Relaxed structures: HgMnF6

One point defect at a time was put into HgMnF6: Hg vacancy; H interstitial. The perfect cell has 32 atoms. Its lattice was held, and the atoms relaxed.

A neutral Hg vacancy in HgMnF6 (R-3), 32-atom cell, spin-polarized, relaxed in r2SCAN:
{"group": "R-3", "cell": {"a": 10.161, "c": 14.222}, "sites": [["F", "18f", 0.004, 0.3558, 0.5736], ["F", "18f", 0.0106, 0.8607, 0.5739], ["F", "18f", 0.0251, 0.1816, 0.7628], ["F", "18f", 0.0256, 0.8239, 0.9061], ["Hg", "9e", 0, 0.5, 0], ["Mn", "3b", 0, 0, 0.5], ["Mn", "9d", 0, 0.5, 0.5]]}

A neutral Hg vacancy in HgMnF6 (R-3), 32-atom cell, spin-polarized, relaxed in PBEsol:
{"group": "R-3", "cell": {"a": 10.3, "c": 14.142}, "sites": [["F", "18f", 0.0031, 0.3594, 0.5752], ["F", "18f", 0.0058, 0.8597, 0.5738], ["F", "18f", 0.0236, 0.1861, 0.7611], ["F", "18f", 0.0268, 0.8268, 0.904], ["Hg", "9e", 0, 0.5, 0], ["Mn", "3b", 0, 0, 0.5], ["Mn", "9d", 0, 0.5, 0.5]]}

A neutral Hg vacancy in HgMnF6 (R-3), 32-atom cell, spin-polarized, relaxed in r2SCAN+rVV10:
{"group": "R-3", "cell": {"a": 9.997, "c": 14.109}, "sites": [["F", "18f", 0.0089, 0.3548, 0.5726], ["F", "18f", 0.0174, 0.8625, 0.5745], ["F", "18f", 0.0227, 0.8207, 0.9076], ["F", "18f", 0.0269, 0.177, 0.7619], ["Hg", "9e", 0, 0.5, 0], ["Mn", "3b", 0, 0, 0.5], ["Mn", "9d", 0, 0.5, 0.5]]}

A neutral H interstitial in HgMnF6 (R-3), 32-atom cell, spin-polarized, relaxed in r2SCAN:
33
Lattice="-5.0805 2.9332 -4.7408 -5.0805 -2.9332 4.7408 0 5.8665 4.7408" pbc="T T T"
Mn -5.091 5.845 -2.357
Mn -2.535 1.482 -2.322
F -4.456 4.47 -1.386
F -4.013 1.568 -1.297
F -6.816 2.662 -1.269
Hg -7.482 4.359 0.194
F -3.092 2.682 1.082
H -2.255 2.15 1.2
F -5.488 4.134 1.156
F -8.272 -0.159 1.318
F -8.775 2.732 1.259
F -6.141 7.284 1.33
F -3.199 -0.104 1.375
F -5.673 1.549 1.361
F -0.974 1.676 1.354
F -3.36 6.1 1.401
Mn -2.545 -1.452 2.381
Mn -4.933 2.871 2.411
F -4.031 -1.421 3.424
F -6.811 -0.19 3.428
F -6.613 3.208 3.448
F -9.267 4.078 3.391
F -4.114 4.216 3.371
F -6.977 5.981 3.365
F -1.436 3.029 3.474
F -1.86 6.065 3.516
F -4.197 1.625 3.553
Hg -7.571 1.697 4.604
Hg -5.078 5.748 4.685
Hg -10.103 5.808 4.725
F -3.357 3.218 6.029
F -5.761 1.3 6.11
F -6.147 4.279 6.117

A neutral H interstitial in HgMnF6 (R-3), 32-atom cell, spin-polarized, relaxed in PBEsol:
33
Lattice="-5.1499 2.9733 -4.7139 -5.1499 -2.9733 4.7139 0 5.9466 4.7139" pbc="T T T"
Mn -2.582 1.509 -2.336
F -4.515 4.578 -1.389
F -4.044 1.566 -1.281
F -6.932 2.675 -1.235
Hg -5.135 8.876 -0.015
Hg -7.587 4.401 0.165
F -3.119 2.755 1.096
H -2.233 2.232 1.215
F -8.945 2.833 1.231
F -5.606 4.15 1.161
F -8.447 -0.191 1.289
F -5.697 1.569 1.335
F -6.206 7.414 1.34
F -3.238 -0.17 1.377
F -1.014 1.756 1.351
F -3.389 6.169 1.394
Mn -5.015 2.899 2.396
Mn -0.021 2.992 2.386
Mn -7.7 7.416 2.382
F -4.05 -1.511 3.412
F -6.939 -0.179 3.361
F -6.713 3.137 3.399
F -9.414 4.155 3.388
F -4.231 4.253 3.362
F -7.007 6.068 3.358
F -4.234 1.667 3.506
F -1.435 3.075 3.499
F -1.864 6.188 3.478
Hg -7.696 1.687 4.591
Hg -5.102 5.84 4.669
F -3.322 3.225 5.996
F -6.273 4.38 6.029
F -5.869 1.34 6.109

A neutral H interstitial in HgMnF6 (R-3), 32-atom cell, spin-polarized, relaxed in r2SCAN+rVV10:
33
Lattice="-4.9985 2.8859 -4.703 -4.9985 -2.8859 4.703 0 5.7717 4.703" pbc="T T T"
Mn -2.533 1.448 -2.272
F -4.344 4.335 -1.352
F -4.017 1.544 -1.264
F -6.712 2.679 -1.286
Hg -7.382 4.35 0.215
F -3.02 2.655 1.065
F -5.388 4.103 1.14
H -2.203 2.093 1.172
F -8.136 -0.135 1.322
F -3.185 -0.034 1.326
F -5.639 1.514 1.33
F -0.92 1.607 1.33
F -8.529 2.616 1.265
F -6.089 7.134 1.304
F -3.371 6.005 1.385
Mn -2.565 -1.373 2.357
Mn -9.942 2.818 2.359
Mn -4.829 2.805 2.352
F -3.936 4.113 3.302
F -4.042 -1.298 3.402
F -6.699 -0.198 3.44
F -1.371 2.997 3.435
F -9.015 3.97 3.367
F -6.973 5.912 3.366
F -4.165 1.544 3.519
F -6.411 3.298 3.505
F -1.886 5.92 3.518
Hg -7.374 1.722 4.568
Hg -5.059 5.562 4.602
Hg -9.923 5.67 4.64
F -5.566 1.272 6.041
F -3.42 3.209 5.986
F -6.054 4.155 6.114
